Relaxed surfaces of Ag2HgGeTe4 (I-4)

Miller indices refer to the conventional cell with roughly a = 6.5 Å, c = 12.3 Å. A slab's termination, or an adsorbate's site, needn't be the most stable one. Unless it was free, the lattice is the bulk crystal's, which may come from another functional.

A (101) slab (6 Ag, 3 Ge, 3 Hg and 12 Te atoms), relaxed in r2SCAN+D4 with the first 11 atoms held:
24
Lattice="6.392 0 0 -3.196 7.0124 0 0 0 30.685" pbc="T T F"
Hg 0 1.321 11.467
Te 1.489 6.176 12.106
Ag 3.196 4.099 12.89
Te 1.552 1.994 13.729
Ag 0 6.877 14.312
Te -1.489 4.677 15.033
Ge 0 2.642 15.734
Te 4.84 0.636 16.38
Hg 3.196 5.42 17.157
Te 1.489 3.263 17.795
Ag 3.196 1.186 18.579
Te 0.973 4.885 7.708
Ag 3.104 6.312 8.306
Ag 2.847 3.411 8.951
Te 1.847 0.756 9.337
Ge 0 5.61 10.029
Te -1.546 3.6 10.714
Te -1.619 6.062 19.377
Ag 0.195 4.101 20.16
Te 5.031 1.832 20.559
Ge 3.242 6.769 21.409
Hg 2.832 2.402 22.167
Te 1.665 4.906 22.302
Te 1.485 0.357 23.413

A (110) slab (12 Ag, 6 Ge, 6 Hg and 24 Te atoms), relaxed in r2SCAN+D4 with the first 24 atoms held:
48
Lattice="9.0397 0 0 0 12.4834 0 0 0 27.9596" pbc="T T F"
Te 0.044 4.75 11.611
Te 4.564 10.992 11.611
Ag 2.26 3.121 11.72
Hg 6.78 3.121 11.72
Hg 2.26 9.363 11.72
Ag 6.78 9.363 11.72
Te 4.476 4.75 11.829
Te 8.995 10.992 11.829
Te 2.151 1.491 13.936
Te 6.67 7.733 13.936
Ge 0 0 13.98
Ag 4.52 0 13.98
Te 6.889 1.491 14.024
Ag 0 6.242 13.98
Ge 4.52 6.242 13.98
Te 2.369 7.733 14.024
Te 4.564 4.75 16.13
Te 0.044 10.992 16.13
Hg 2.26 3.121 16.24
Ag 6.78 3.121 16.24
Ag 2.26 9.363 16.24
Hg 6.78 9.363 16.24
Te 8.995 4.75 16.349
Te 4.476 10.992 16.349
Te 4.975 11.113 7.242
Te 8.832 5.036 7.316
Ag 3.175 9.408 8.057
Hg 1.422 3.178 8.228
Te 6.532 1.848 9.185
Te 7.14 8.22 9.156
Ge 4.769 12.413 9.385
Ge 8.935 6.393 9.526
Te 2.319 7.473 9.599
Te 2.374 1.176 9.682
Ag 8.689 0.481 9.977
Ag 5.125 6.845 10.22
Ag 8.435 0.603 17.74
Ag 4.871 6.722 17.982
Te 2.146 7.417 18.277
Ge 4.625 0.151 18.434
Te 2.201 1.231 18.361
Ge 8.791 6.171 18.575
Te 6.419 1.978 18.804
Te 7.027 8.09 18.774
Hg 3.098 9.419 19.732
Ag 1.345 3.167 19.903
Te 4.728 11.278 20.644
Te 8.585 4.871 20.718

A (101) slab (12 Ag, 6 Ge, 6 Hg and 24 Te atoms), relaxed in r2SCAN+D4 with the first 26 atoms held:
48
Lattice="6.392 0 0 0 14.0248 0 0 0 31.4687" pbc="T T F"
Hg 0 1.321 11.467
Hg 3.196 8.334 11.467
Te 1.489 6.176 12.106
Te 4.685 13.188 12.106
Ag 3.196 4.099 12.89
Ag 0 11.111 12.89
Te 1.552 1.994 13.729
Te 4.748 9.006 13.729
Ag 0 6.877 14.312
Ag 3.196 13.889 14.312
Te 4.903 4.677 15.033
Te 1.707 11.69 15.033
Ge 0 2.642 15.734
Ge 3.196 9.655 15.734
Te 4.84 0.636 16.38
Te 1.644 7.649 16.38
Hg 3.196 5.42 17.157
Hg 0 12.433 17.157
Te 1.489 3.263 17.795
Te 4.685 10.275 17.795
Ag 3.196 1.186 18.579
Ag 0 8.198 18.579
Te 4.748 6.093 19.418
Te 1.552 13.105 19.418
Ag 0 3.964 20.001
Ag 3.196 10.976 20.001
Te 1.137 5.026 7.817
Te 4.218 11.811 7.833
Ag 6.331 13.234 8.45
Ag 2.857 3.476 9.073
Ag 5.875 10.069 9.142
Te 4.772 7.568 9.278
Te 1.868 0.751 9.382
Ge 0.007 5.658 9.971
Ge 3.145 12.582 10.059
Te 1.606 10.562 10.741
Te 4.902 3.606 10.789
Te 4.9 1.727 20.678
Te 1.807 8.661 20.669
Ge 3.172 6.524 21.438
Ge 6.282 13.611 21.373
Te 5.195 11.346 22.024
Hg 2.71 2.251 22.237
Te 1.473 4.728 22.244
Hg 6.257 8.276 22.443
Ag 2.935 12.534 22.64
Te 1.192 0.288 23.537
Te 4.255 7.131 23.716

A (001) slab (6 Ag, 3 Ge, 3 Hg and 12 Te atoms), relaxed in r2SCAN+D4 with the first 14 atoms held:
24
Lattice="6.392 0 0 0 6.392 0 0 0 33.1252" pbc="T T F"
Te 1.644 1.707 11.812
Te 4.748 4.685 11.812
Hg 3.196 0 13.442
Ag 0 3.196 13.442
Te 4.903 1.552 15.071
Te 1.489 4.84 15.071
Ge 0 0 16.563
Ag 3.196 3.196 16.563
Te 1.552 1.489 18.054
Te 4.84 4.903 18.054
Ag 3.196 0 19.683
Hg 0 3.196 19.683
Te 4.685 1.644 21.313
Te 1.707 4.748 21.313
Hg 0 3.196 8.52
Te 4.435 1.445 8.702
Te 1.957 4.947 8.702
Ag 0 0 10.275
Ge 3.196 3.196 10.335
Ge 3.196 3.196 22.828
Ag 0 0 22.98
Te 1.975 1.499 24.355
Ag 0 3.196 24.441
Te 4.417 4.893 24.355

A (213) slab (10 Ag, 5 Ge, 5 Hg and 20 Te atoms), relaxed in r2SCAN+D4 with the first 14 atoms held:
40
Lattice="7.7064 0 0 2.6509 14.0451 0 0 0 25.7842" pbc="T T F"
Ge 5.055 7.773 10.927
Te 7.653 12.452 11.108
Hg 8.909 9.955 11.516
Te 1.171 0.598 11.912
Ag 5.055 12.137 12.105
Te 4.874 2.639 12.434
Ag 6.258 0.273 12.694
Te 1.223 4.769 12.964
Ge 2.404 2.455 13.283
Te 5.002 7.134 13.464
Hg 6.258 4.637 13.872
Te 8.877 9.325 14.269
Ag 2.404 6.819 14.461
Te 4.874 11.366 14.79
Te 6.709 11.886 6.862
Te 2.641 13.481 7.759
Te 4.079 1.643 8.314
Ag 6.959 9.794 8.446
Ag 4.489 11.552 8.409
Ge 7.892 13.376 8.639
Te 7.732 3.929 8.694
Hg 1.317 1.555 9.129
Te 4.015 6.072 9.289
Ag 5.276 3.626 9.825
Te 7.57 7.849 10.144
Ag 1.58 5.468 10.323
Te 3.874 10.105 10.606
Ag 6.27 8.929 15.189
Te 8.998 13.553 15.361
Ge 2.393 11.181 15.705
Hg 6.277 13.507 15.651
Te 2.458 1.947 15.889
Ag 7.486 1.785 16.294
Te 6.321 4.186 16.67
Ag 3.669 4.189 16.87
Te 2.063 6.269 17.186
Hg 3.723 8.402 17.923
Te 6.437 8.403 17.89
Te 2.277 10.759 18.189
Ge 7.391 5.965 18.423

A (213) slab (10 Ag, 5 Ge, 5 Hg and 20 Te atoms), relaxed in r2SCAN+D4 with the first 14 atoms held:
40
Lattice="7.7064 0 0 2.6509 14.0451 0 0 0 25.7842" pbc="T T F"
Ge 5.055 7.773 10.927
Te 7.653 12.452 11.108
Hg 8.909 9.955 11.516
Te 1.171 0.598 11.912
Ag 5.055 12.137 12.105
Te 4.874 2.639 12.434
Ag 6.258 0.273 12.694
Te 1.223 4.769 12.964
Ge 2.404 2.455 13.283
Te 5.002 7.134 13.464
Hg 6.258 4.637 13.872
Te 8.877 9.325 14.269
Ag 2.404 6.819 14.461
Te 4.874 11.366 14.79
Te 6.72 11.885 6.862
Te 2.659 13.476 7.77
Te 4.103 1.637 8.3
Ag 6.953 9.787 8.44
Ag 4.503 11.541 8.411
Te 7.699 3.888 8.615
Ge 7.91 13.371 8.638
Hg 1.353 1.564 9.137
Te 3.981 6.077 9.304
Ag 5.259 3.65 9.832
Te 7.563 7.844 10.141
Ag 1.526 5.393 10.283
Te 3.874 10.104 10.608
Ag 6.272 8.925 15.189
Te 8.994 13.555 15.363
Hg 6.269 13.513 15.647
Ge 2.391 11.184 15.705
Te 2.461 1.954 15.891
Ag 7.486 1.785 16.292
Te 6.334 4.19 16.674
Ag 3.679 4.198 16.858
Te 2.08 6.28 17.195
Hg 3.741 8.411 17.929
Te 6.456 8.402 17.889
Te 2.288 10.766 18.19
Ge 7.403 5.961 18.442
